Relaxed structures from a DFT study of CH adsorbed on Rh(111) precovered with 7.9 O per nm²

They can include metastable forms and reference structures, such as a clean host or a free molecule. Learned potentials proposed many of the starting structures, and made any amorphous part.

A slab (CHO8Rh64), relaxed in rev-vdW-DF2 with the first 32 atoms held:
74
Lattice="10.7803 0 0 -5.3901 9.336 0 0 0 22.5" pbc="T T F"
Rh 0 1.556 6
Rh 2.695 1.556 6
Rh 5.39 1.556 6
Rh 8.085 1.556 6
Rh -1.347 3.89 6
Rh 1.347 3.89 6
Rh 4.043 3.89 6
Rh 6.738 3.89 6
Rh -2.695 6.224 6
Rh 0 6.224 6
Rh 2.695 6.224 6
Rh 5.39 6.224 6
Rh -4.043 8.558 6
Rh -1.348 8.558 6
Rh 1.348 8.558 6
Rh 4.043 8.558 6
Rh 1.347 0.778 8.2
Rh 4.043 0.778 8.2
Rh 6.738 0.778 8.2
Rh 9.433 0.778 8.2
Rh 0 3.112 8.2
Rh 2.695 3.112 8.2
Rh 5.39 3.112 8.2
Rh 8.085 3.112 8.2
Rh -1.347 5.446 8.2
Rh 1.347 5.446 8.2
Rh 4.043 5.446 8.2
Rh 6.738 5.446 8.2
Rh -2.695 7.78 8.2
Rh 0 7.78 8.2
Rh 2.695 7.78 8.2
Rh 5.39 7.78 8.2
Rh 0.015 4.673 10.345
Rh 0.01 0.008 10.378
Rh 5.381 0 10.378
Rh -1.352 2.347 10.366
Rh 1.354 2.322 10.38
Rh 4.045 2.346 10.37
Rh 6.745 2.325 10.378
Rh -2.685 4.67 10.394
Rh 2.698 4.654 10.375
Rh 5.398 4.684 10.363
Rh -1.345 7.016 10.368
Rh 1.345 6.994 10.379
Rh 4.038 7.01 10.372
Rh 6.736 6.986 10.389
Rh -2.705 9.333 10.361
Rh 2.702 9.326 10.356
Rh 8.063 1.541 12.565
Rh 2.693 1.567 12.6
Rh 1.375 3.852 12.563
Rh 4.01 3.889 12.645
Rh 6.773 3.882 12.573
Rh -4.07 8.586 12.639
Rh -1.336 8.6 12.642
Rh 1.342 8.558 12.584
Rh 3.996 8.585 12.624
Rh 0.023 1.546 12.681
Rh 5.436 1.534 12.667
Rh -1.35 3.883 12.671
Rh -2.728 6.173 12.662
Rh -0.01 6.234 12.669
Rh 2.632 6.214 12.653
Rh 5.362 6.2 12.679
O 5.491 3.142 13.846
O -2.7 7.779 13.825
O 5.357 7.799 13.845
O 4 0.829 13.872
O 9.319 0.817 13.872
O 0.102 3.134 13.868
O -1.363 5.429 13.908
O 3.965 5.425 13.901
C 1.318 7.084 13.858
H 1.304 7.095 14.959

A slab (CHO8Rh64), relaxed in rev-vdW-DF2 with the first 32 atoms held:
74
Lattice="10.7803 0 0 -5.3901 9.336 0 0 0 22.5" pbc="T T F"
Rh 0 1.556 6
Rh 2.695 1.556 6
Rh 5.39 1.556 6
Rh 8.085 1.556 6
Rh -1.347 3.89 6
Rh 1.347 3.89 6
Rh 4.043 3.89 6
Rh 6.738 3.89 6
Rh -2.695 6.224 6
Rh 0 6.224 6
Rh 2.695 6.224 6
Rh 5.39 6.224 6
Rh -4.043 8.558 6
Rh -1.348 8.558 6
Rh 1.348 8.558 6
Rh 4.043 8.558 6
Rh 1.347 0.778 8.2
Rh 4.043 0.778 8.2
Rh 6.738 0.778 8.2
Rh 9.433 0.778 8.2
Rh 0 3.112 8.2
Rh 2.695 3.112 8.2
Rh 5.39 3.112 8.2
Rh 8.085 3.112 8.2
Rh -1.347 5.446 8.2
Rh 1.347 5.446 8.2
Rh 4.043 5.446 8.2
Rh 6.738 5.446 8.2
Rh -2.695 7.78 8.2
Rh 0 7.78 8.2
Rh 2.695 7.78 8.2
Rh 5.39 7.78 8.2
Rh 0.006 4.678 10.342
Rh 5.389 4.661 10.341
Rh -2.699 9.33 10.332
Rh -0.006 9.331 10.342
Rh 2.702 9.33 10.34
Rh -0.001 0.001 10.358
Rh -1.344 2.339 10.41
Rh 1.353 2.328 10.383
Rh 4.047 2.336 10.406
Rh 6.742 2.338 10.409
Rh -2.687 4.659 10.371
Rh 2.684 4.664 10.364
Rh -1.359 7.02 10.381
Rh 1.349 7.007 10.386
Rh 4.051 7.009 10.382
Rh 6.737 6.994 10.406
Rh 1.355 3.899 12.563
Rh 3.99 3.924 12.585
Rh 6.731 3.912 12.602
Rh 0.011 6.299 12.638
Rh 2.666 6.253 12.633
Rh -4.048 8.528 12.588
Rh -1.368 8.592 12.577
Rh 1.346 8.589 12.649
Rh 4.048 8.568 12.572
Rh 2.732 1.596 12.655
Rh 5.38 1.649 12.683
Rh 8.065 1.621 12.675
Rh -1.343 3.937 12.689
Rh -2.696 6.312 12.656
Rh 5.35 6.281 12.671
Rh -0.007 1.587 12.76
O 1.398 0.681 13.841
O 6.725 5.423 13.846
O 4.052 0.746 13.866
O 9.383 0.689 13.865
O 6.72 0.829 13.892
O 0.093 3.238 13.889
O 3.988 5.41 13.889
O -1.338 5.546 13.89
C 1.345 7.051 13.867
H 1.341 7.066 14.968

A slab (CHO8Rh64), relaxed in rev-vdW-DF2 with the first 32 atoms held:
74
Lattice="10.7803 0 0 -5.3901 9.336 0 0 0 22.5" pbc="T T F"
Rh 0 1.556 6
Rh 2.695 1.556 6
Rh 5.39 1.556 6
Rh 8.085 1.556 6
Rh -1.347 3.89 6
Rh 1.347 3.89 6
Rh 4.043 3.89 6
Rh 6.738 3.89 6
Rh -2.695 6.224 6
Rh 0 6.224 6
Rh 2.695 6.224 6
Rh 5.39 6.224 6
Rh -4.043 8.558 6
Rh -1.348 8.558 6
Rh 1.348 8.558 6
Rh 4.043 8.558 6
Rh 1.347 0.778 8.2
Rh 4.043 0.778 8.2
Rh 6.738 0.778 8.2
Rh 9.433 0.778 8.2
Rh 0 3.112 8.2
Rh 2.695 3.112 8.2
Rh 5.39 3.112 8.2
Rh 8.085 3.112 8.2
Rh -1.347 5.446 8.2
Rh 1.347 5.446 8.2
Rh 4.043 5.446 8.2
Rh 6.738 5.446 8.2
Rh -2.695 7.78 8.2
Rh 0 7.78 8.2
Rh 2.695 7.78 8.2
Rh 5.39 7.78 8.2
Rh -0.003 0.004 10.342
Rh 8.09 0.001 10.335
Rh 0.003 4.656 10.346
Rh 5.39 4.667 10.341
Rh -2.695 9.334 10.336
Rh 5.388 0.003 10.359
Rh -1.348 2.338 10.391
Rh 1.358 2.347 10.394
Rh 4.043 2.33 10.429
Rh 6.733 2.344 10.397
Rh 2.703 4.655 10.368
Rh 8.072 4.658 10.366
Rh -4.036 7.007 10.393
Rh -1.34 6.999 10.389
Rh 1.35 7 10.381
Rh 4.045 6.998 10.384
Rh 4.033 8.546 12.512
Rh -0.022 1.587 12.647
Rh 8.129 1.558 12.648
Rh 1.377 3.913 12.603
Rh -2.684 6.324 12.641
Rh 0.004 6.291 12.644
Rh 2.658 6.307 12.627
Rh 5.403 6.329 12.641
Rh -4.092 8.594 12.577
Rh -1.357 8.551 12.574
Rh 1.387 8.562 12.559
Rh 2.638 1.579 12.691
Rh -1.357 3.901 12.656
Rh 4.022 3.884 12.691
Rh 6.73 3.937 12.695
Rh 5.419 1.537 12.785
O 4.021 5.55 13.825
O 1.268 0.72 13.902
O 3.983 0.66 13.87
O 6.851 0.654 13.902
C -1.35 2.368 13.879
O 5.387 3.16 13.91
O 1.346 5.438 13.852
O -1.341 5.502 13.867
O 6.757 5.573 13.866
H -1.351 2.38 14.98

A slab (CHO8Rh64), relaxed in rev-vdW-DF2 with the first 32 atoms held:
74
Lattice="10.7803 0 0 -5.3901 9.336 0 0 0 22.5" pbc="T T F"
Rh 0 1.556 6
Rh 2.695 1.556 6
Rh 5.39 1.556 6
Rh 8.085 1.556 6
Rh -1.347 3.89 6
Rh 1.347 3.89 6
Rh 4.043 3.89 6
Rh 6.738 3.89 6
Rh -2.695 6.224 6
Rh 0 6.224 6
Rh 2.695 6.224 6
Rh 5.39 6.224 6
Rh -4.043 8.558 6
Rh -1.348 8.558 6
Rh 1.348 8.558 6
Rh 4.043 8.558 6
Rh 1.347 0.778 8.2
Rh 4.043 0.778 8.2
Rh 6.738 0.778 8.2
Rh 9.433 0.778 8.2
Rh 0 3.112 8.2
Rh 2.695 3.112 8.2
Rh 5.39 3.112 8.2
Rh 8.085 3.112 8.2
Rh -1.347 5.446 8.2
Rh 1.347 5.446 8.2
Rh 4.043 5.446 8.2
Rh 6.738 5.446 8.2
Rh -2.695 7.78 8.2
Rh 0 7.78 8.2
Rh 2.695 7.78 8.2
Rh 5.39 7.78 8.2
Rh 0.01 0.006 10.383
Rh 2.684 0.004 10.363
Rh 5.38 0.003 10.386
Rh -1.35 2.345 10.363
Rh 1.355 2.329 10.398
Rh 4.045 2.344 10.358
Rh 6.748 2.323 10.378
Rh -2.679 4.667 10.398
Rh 0.019 4.665 10.358
Rh 2.696 4.654 10.36
Rh 5.396 4.683 10.372
Rh -4.034 6.994 10.356
Rh -1.341 7.019 10.362
Rh 1.338 7 10.372
Rh 4.021 7.002 10.38
Rh 2.705 9.327 10.355
Rh 5.395 6.241 12.545
Rh 2.686 1.541 12.592
Rh 8.072 1.546 12.574
Rh 6.759 3.904 12.55
Rh 4.002 8.538 12.638
Rh 1.343 8.594 12.576
Rh 0.011 1.54 12.655
Rh 5.436 1.578 12.69
Rh -1.334 3.888 12.672
Rh 1.453 3.856 12.671
Rh 4.079 3.957 12.655
Rh -2.7 6.171 12.656
Rh -0.008 6.25 12.669
Rh 2.667 6.232 12.658
Rh -4.085 8.575 12.682
Rh -1.326 8.607 12.654
C 1.32 7.129 13.832
O -2.694 7.774 13.831
O 4.002 0.841 13.872
O 9.336 0.788 13.861
O 0.067 3.097 13.871
O 5.501 3.196 13.887
O 2.747 4.682 13.949
O -1.35 5.435 13.905
O 5.335 7.677 13.866
H 1.315 7.096 14.933

A slab (O8Rh64), relaxed in rev-vdW-DF2 with the first 32 atoms held:
72
Lattice="10.7803 0 0 -5.3901 9.336 0 0 0 22.5" pbc="T T F"
Rh 0 1.556 6
Rh 2.695 1.556 6
Rh 5.39 1.556 6
Rh 8.085 1.556 6
Rh -1.347 3.89 6
Rh 1.347 3.89 6
Rh 4.043 3.89 6
Rh 6.738 3.89 6
Rh -2.695 6.224 6
Rh 0 6.224 6
Rh 2.695 6.224 6
Rh 5.39 6.224 6
Rh -4.043 8.558 6
Rh -1.348 8.558 6
Rh 1.348 8.558 6
Rh 4.043 8.558 6
Rh 1.347 0.778 8.2
Rh 4.043 0.778 8.2
Rh 6.738 0.778 8.2
Rh 9.433 0.778 8.2
Rh 0 3.112 8.2
Rh 2.695 3.112 8.2
Rh 5.39 3.112 8.2
Rh 8.085 3.112 8.2
Rh -1.347 5.446 8.2
Rh 1.347 5.446 8.2
Rh 4.043 5.446 8.2
Rh 6.738 5.446 8.2
Rh -2.695 7.78 8.2
Rh 0 7.78 8.2
Rh 2.695 7.78 8.2
Rh 5.39 7.78 8.2
Rh 5.388 -0.001 10.335
Rh 0.004 4.674 10.335
Rh 5.389 4.661 10.345
Rh -2.699 9.331 10.334
Rh 2.696 9.334 10.335
Rh 10.776 0.004 10.361
Rh -1.349 2.34 10.414
Rh 1.35 2.328 10.387
Rh 4.044 2.337 10.402
Rh 6.739 2.338 10.407
Rh -2.688 4.66 10.372
Rh 2.684 4.662 10.361
Rh -1.356 7.014 10.384
Rh 1.35 7.005 10.375
Rh 4.053 7.008 10.38
Rh 6.736 6.997 10.396
Rh 1.359 3.924 12.575
Rh 3.991 3.926 12.592
Rh 6.737 3.9 12.61
Rh 0.043 6.322 12.582
Rh 2.64 6.261 12.571
Rh -4.053 8.535 12.583
Rh 1.344 8.52 12.593
Rh -1.349 8.582 12.578
Rh 4.025 8.553 12.578
Rh 2.735 1.596 12.658
Rh 5.381 1.631 12.67
Rh 8.057 1.602 12.669
Rh -1.336 3.938 12.685
Rh -2.707 6.317 12.655
Rh 5.361 6.285 12.667
Rh -0.007 1.589 12.756
O 1.397 0.684 13.835
O 6.715 0.703 13.834
O 6.727 5.412 13.848
O 3.927 5.457 13.848
O -1.27 5.598 13.838
O 4.058 0.738 13.863
O 9.375 0.684 13.859
O 0.092 3.25 13.885
